Relaxed structures from a DFT study of one NO molecule in hydrogenated amorphous silicon nitride (SiN:H) with 20% H (modelled as Si44N62H26)

They can include metastable forms, forms that only their symmetry keeps from distorting, and reference structures, such as a clean host or a free molecule. Many lattices were held, and may come from another functional. Learned potentials proposed many of the starting structures, and made any amorphous part.

A cell of the film with one added NO (26 H, 63 N, 1 O and 44 Si atoms, net moment 1 μB), relaxed in r2SCAN+rVV10:
134
Lattice="11.0636 -0.2972 -0.3035 -0.2843 11.68 0.162 -0.305 0.1654 11.3436" pbc="T T T"
N 9.327 0.978 0.161
O 8.611 6.005 0.439
Si 2.915 8.099 0.382
N 4.596 8.72 0.389
N 6.15 4.68 0.51
N 1.025 0.41 0.723
N 1.373 5.242 0.731
N 6.449 0.127 0.808
H 9.896 4.265 0.797
Si 4.841 1.004 0.92
Si 0.96 3.624 1.021
Si 1.738 10.715 1.018
Si 6.705 3.118 1.115
N 10.414 3.465 1.137
H 5.547 5.204 1.144
N 8.036 6.552 1.306
Si 10.554 8.141 1.27
Si 9.568 2.059 1.494
H 9.208 8.702 1.47
N 3.322 11.517 1.491
H 7.066 9.112 1.666
H 8.975 10.609 1.808
N 2.357 7.457 1.987
N 0.599 9.696 2.023
N 5.47 2.276 2.061
N 1.941 2.715 2.131
N 8.139 2.798 2.113
Si 4.937 8.763 2.119
Si 1.154 6.184 2.178
N 10.673 6.666 2.158
Si 1.187 1.164 2.317
N 6.454 9.425 2.434
Si 6.784 11.122 2.467
N 8.448 11.145 2.497
N 10.682 1.23 2.588
H 4.971 7.356 2.601
H 3.77 4.272 3.224
H 7.854 8.24 3.243
N 3.711 9.501 3.201
Si 3.264 11.2 3.174
N 8.295 5.263 3.427
Si 9.808 0.102 3.489
Si 2.413 3.718 3.452
N 1.297 5.061 3.533
Si 9.489 6.522 3.461
N 1.59 11.576 3.524
H 7.362 5.649 3.556
Si 2.644 8.179 3.587
Si 5.808 1.738 3.702
Si 8.438 3.556 3.706
Si 0.608 10.157 3.668
N 6.738 0.256 3.781
N 8.656 7.962 3.816
N 4.271 0.753 3.865
N 10.276 10.345 4.15
H 3.272 7.156 4.446
N 1.251 8.777 4.47
N 7.178 2.808 4.59
N 10.021 3.463 4.552
N 10.551 6.241 4.783
Si 9.13 9.232 4.839
N 9.199 0.792 4.941
N 2.352 2.747 4.878
Si 0.215 5.017 4.934
Si 3.549 1.527 5.147
Si 7.663 -0.002 5.239
H 4.817 3.481 5.309
H 6.897 9.424 5.252
N 4.995 2.477 5.397
N 7.721 9.998 5.436
Si 9.956 2.159 5.727
Si 0.304 7.922 5.679
N 10.123 8.605 6.077
Si 6.59 2.36 6.175
N 1.231 4.838 6.327
Si 1.802 3.243 6.445
H -0.107 11.538 6.472
N 3.255 0.615 6.556
N 6.838 0.638 6.655
H 2.539 11.374 6.695
H 8.998 2.481 6.818
N 0.435 2.283 6.861
N 1.357 7.512 6.918
H 1.789 9.992 6.866
H 6.785 3.315 7.268
N 3.217 3.16 7.47
Si 10.142 9.57 7.502
N -0.269 11.428 7.473
Si 1.527 5.976 7.577
H 7.846 9.186 7.667
Si 1.677 8.902 7.844
Si 3.485 1.488 7.993
N 3.232 5.974 8.045
Si 0.511 1.149 8.18
H 4.718 9.734 8.238
Si 6.296 0.061 8.335
N 8.596 9.534 8.258
Si 3.63 4.409 8.582
N 3.155 8.722 8.646
H 9.475 1.051 8.747
N 5.119 1.367 8.651
N 0.292 9.184 8.817
N 5.417 10.094 8.891
N 2.082 1.324 9.03
N 10.431 1.126 9.109
N 0.634 5.772 9.068
H -0.21 6.342 9.104
N 5.206 4.213 9.212
Si 3.627 7.17 9.225
H 3.143 9.432 9.391
N 7.579 0.049 9.533
H 7.346 5.56 9.744
N 5.268 7.146 9.777
Si 8.215 10.186 9.787
Si 5.284 2.605 9.904
N 2.602 4.2 9.928
H 0.142 3.083 10.216
Si 5.946 5.496 10.182
Si 2.331 2.529 10.327
Si 5.527 8.874 10.319
Si 0.029 9.449 10.45
Si 1.672 5.557 10.469
N 9.827 10.393 10.469
N 2.617 6.974 10.613
Si 10.408 0.411 10.707
H 10.543 6.867 10.758
N 7.171 9.157 10.751
N 3.93 2.117 10.94
N 6.681 2.512 10.877
Si 7.377 0.925 11.026
N 0.778 2.857 10.986
N 10.392 7.845 10.967
H 7.682 8.347 11.092
N 1.649 9.694 11.144
